Relaxed surfaces of NiFe2O4 (Imma)

Miller indices refer to the conventional cell with roughly a = 5.9 Å, b = 5.9 Å, c = 8.3 Å. A slab's termination, or an adsorbate's site, needn't be the most stable one. Unless it was free, the lattice is the bulk crystal's, which may come from another functional.

A (110) slab with H added as an adsorbate (16 Fe, 1 H, 8 Ni and 32 O atoms, net moment 16.9 μB), relaxed in r2SCAN with the first 29 atoms held:
57
Lattice="8.2628 0 0 0 8.3237 0 0 0 22.4637" pbc="T T F"
Fe 4.66 3.656 6.739
O 3.991 1.974 6.813
O 0.088 2.175 6.837
O 2.075 4.032 6.763
O 6.333 4.42 6.824
O 4.383 6.235 6.771
O 2.218 0.149 6.935
Ni 0.085 4.166 6.916
O 6.16 8.15 6.866
Ni 4.177 8.271 6.915
Fe 1.971 2.071 6.953
O 8.059 6.139 6.954
Fe 6.283 6.333 6.981
Fe 3.056 5.282 7.73
Fe 7.26 1.034 7.817
O 4.246 4.101 8.795
Fe 2.04 8.305 8.83
O 4.077 0.009 8.918
O 2.103 2.01 8.931
O 6.184 2.16 8.93
O 8.225 4.226 8.924
Ni 4.137 2.013 8.958
Fe 6.275 4.146 9.037
O 6.249 6.167 8.984
O 2.042 6.297 8.98
Ni 8.261 6.268 8.985
O 0.062 8.299 8.984
Fe 1.028 3.114 9.972
Fe 5.16 7.287 9.991
Ni 0.004 0.065 11.003
O 6.23 0.075 11.047
O 4.206 2.097 10.984
Fe 6.171 2.077 10.99
Ni 4.161 4.133 11.01
O 6.208 4.097 10.989
O 2.136 4.209 10.985
Fe 2.148 6.244 10.964
O 4.111 6.174 11.035
O 2.046 8.243 11
O 8.179 2.07 11.052
O 0.115 6.319 11.144
Fe 3.117 1.009 12.139
Fe 7.258 5.137 12.215
Fe 2.189 4.001 12.96
O 4.068 4.233 13.041
Fe 6.075 8.225 13.008
O 6.24 2.038 13.061
O 2.011 2.126 13.096
Ni 0.035 2.183 13.056
O 2.212 6.057 13.055
Ni 4.22 6.197 13.05
O 8.015 0.192 13.179
O 0.215 4.147 13.197
O 6.223 6.337 13.192
O 4.222 8.228 13.151
Fe 0.638 6.925 13.273
H 5.582 2.693 13.367

A (110) slab with H added as an adsorbate (16 Fe, 1 H, 8 Ni and 32 O atoms, net moment 17 μB), relaxed in r2SCAN with the first 29 atoms held:
57
Lattice="8.2628 0 0 0 8.3237 0 0 0 22.4637" pbc="T T F"
Fe 4.66 3.656 6.739
O 3.991 1.974 6.813
O 0.088 2.175 6.837
O 2.075 4.032 6.763
O 6.333 4.42 6.824
O 4.383 6.235 6.771
O 2.218 0.149 6.935
Ni 0.085 4.166 6.916
O 6.16 8.15 6.866
Ni 4.177 8.271 6.915
Fe 1.971 2.071 6.953
O 8.059 6.139 6.954
Fe 6.283 6.333 6.981
Fe 3.056 5.282 7.73
Fe 7.26 1.034 7.817
O 4.246 4.101 8.795
Fe 2.04 8.305 8.83
O 4.077 0.009 8.918
O 2.103 2.01 8.931
O 6.184 2.16 8.93
O 8.225 4.226 8.924
Ni 4.137 2.013 8.958
Fe 6.275 4.146 9.037
O 6.249 6.167 8.984
O 2.042 6.297 8.98
Ni 8.261 6.268 8.985
O 0.062 8.299 8.984
Fe 1.028 3.114 9.972
Fe 5.16 7.287 9.991
Ni 0.001 0.061 11.005
O 6.228 0.069 11.045
O 4.189 2.103 10.989
Ni 4.15 4.137 10.983
O 6.18 4.094 10.962
O 2.111 4.215 11.029
O 4.098 6.181 11.04
Fe 2.141 6.251 10.956
O 2.044 8.232 11.017
Fe 6.159 2.093 11.139
O 8.201 2.079 11.053
O 0.09 6.287 11.157
Fe 3.096 1.033 12.156
Fe 7.066 5.229 12.163
Fe 6.083 0.036 13.026
O 6.362 1.933 13.046
Ni 0.057 2.066 13.043
Fe 2.376 4.017 12.985
O 4.187 4.304 13.015
O 8.128 0.083 13.136
O 2.006 2.191 13.139
O 2.183 5.981 13.115
Ni 4.208 6.264 13.057
O 4.204 8.247 13.146
Fe 0.516 6.72 13.248
O 6.226 6.426 13.266
O 8.26 4.194 13.415
H 7.794 4.155 14.261

A (110) slab with CH3 added as an adsorbate (1 C, 16 Fe, 3 H, 8 Ni and 32 O atoms, net moment 16.8 μB), relaxed in r2SCAN with the first 29 atoms held:
60
Lattice="8.2628 0 0 0 8.3237 0 0 0 22.4637" pbc="T T F"
Fe 4.66 3.656 6.739
O 3.991 1.974 6.813
O 0.088 2.175 6.837
O 2.075 4.032 6.763
O 6.333 4.42 6.824
O 4.383 6.235 6.771
O 2.218 0.149 6.935
Ni 0.085 4.166 6.916
O 6.16 8.15 6.866
Ni 4.177 8.271 6.915
Fe 1.971 2.071 6.953
O 8.059 6.139 6.954
Fe 6.283 6.333 6.981
Fe 3.056 5.282 7.73
Fe 7.26 1.034 7.817
O 4.246 4.101 8.795
Fe 2.04 8.305 8.83
O 4.077 0.009 8.918
O 2.103 2.01 8.931
O 6.184 2.16 8.93
O 8.225 4.226 8.924
Ni 4.137 2.013 8.958
Fe 6.275 4.146 9.037
O 6.249 6.167 8.984
O 2.042 6.297 8.98
Ni 8.261 6.268 8.985
O 0.062 8.299 8.984
Fe 1.028 3.114 9.972
Fe 5.16 7.287 9.991
Ni 0.016 0.06 11.002
O 6.24 0.081 11.044
O 4.211 2.101 10.996
Fe 6.16 2.095 11.032
Ni 4.145 4.145 11
O 6.185 4.087 10.989
O 2.125 4.218 10.979
O 4.107 6.187 11.033
Fe 2.143 6.259 10.965
O 2.057 8.251 10.99
O 8.175 2.072 11.061
O 0.107 6.304 11.143
Fe 3.133 0.996 12.141
Fe 7.242 5.093 12.204
Fe 2.18 4.016 12.95
O 4.02 4.315 13.007
Ni 4.212 6.237 13.045
Fe 6.129 8.197 12.983
O 6.341 1.966 13.147
Ni 0.098 2.129 13.051
O 2.053 2.133 13.109
O 2.194 6.088 13.05
O 8.087 0.129 13.163
O 0.215 4.138 13.213
O 6.255 6.31 13.22
O 4.268 8.239 13.155
Fe 0.531 6.772 13.274
H 4.703 2.304 14.383
C 5.774 2.497 14.35
H 5.929 3.573 14.401
H 6.26 2.017 15.208

A (110) slab (16 Fe, 8 Ni and 32 O atoms, net moment 16 μB), relaxed in r2SCAN with the first 29 atoms held:
56
Lattice="8.2628 0 0 0 8.3237 0 0 0 22.4637" pbc="T T F"
Fe 4.66 3.656 6.739
O 3.991 1.974 6.813
O 0.088 2.175 6.837
O 2.075 4.032 6.763
O 6.333 4.42 6.824
O 4.383 6.235 6.771
O 2.218 0.149 6.935
Ni 0.085 4.166 6.916
O 6.16 8.15 6.866
Ni 4.177 8.271 6.915
Fe 1.971 2.071 6.953
O 8.059 6.139 6.954
Fe 6.283 6.333 6.981
Fe 3.056 5.282 7.73
Fe 7.26 1.034 7.817
O 4.246 4.101 8.795
Fe 2.04 8.305 8.83
O 4.077 0.009 8.918
O 2.103 2.01 8.931
O 6.184 2.16 8.93
O 8.225 4.226 8.924
Ni 4.137 2.013 8.958
Fe 6.275 4.146 9.037
O 6.249 6.167 8.984
O 2.042 6.297 8.98
Ni 8.261 6.268 8.985
O 0.062 8.299 8.984
Fe 1.028 3.114 9.972
Fe 5.16 7.287 9.991
Fe 2.143 6.257 10.929
Ni 0.007 0.065 11.007
O 6.235 0.068 11.032
O 4.193 2.103 10.979
O 8.208 2.069 11.046
Ni 4.129 4.134 10.977
O 6.173 4.104 10.984
O 2.117 4.234 10.979
O 4.094 6.175 11.04
O 2.054 8.243 11.033
Fe 6.171 2.096 11.133
O 0.114 6.302 11.169
Fe 3.129 1.045 12.146
Fe 7.188 5.12 12.23
Fe 6.103 0.006 13.01
O 6.349 1.928 13.028
Ni 0.046 2.132 13.049
Fe 2.151 4.07 12.983
O 3.925 4.261 13.009
Ni 4.216 6.235 13.047
O 2.029 2.255 13.098
O 2.201 5.983 13.136
O 4.221 8.227 13.126
O 8.122 0.105 13.151
O 0.253 4.17 13.192
O 6.207 6.37 13.201
Fe 0.524 6.743 13.231
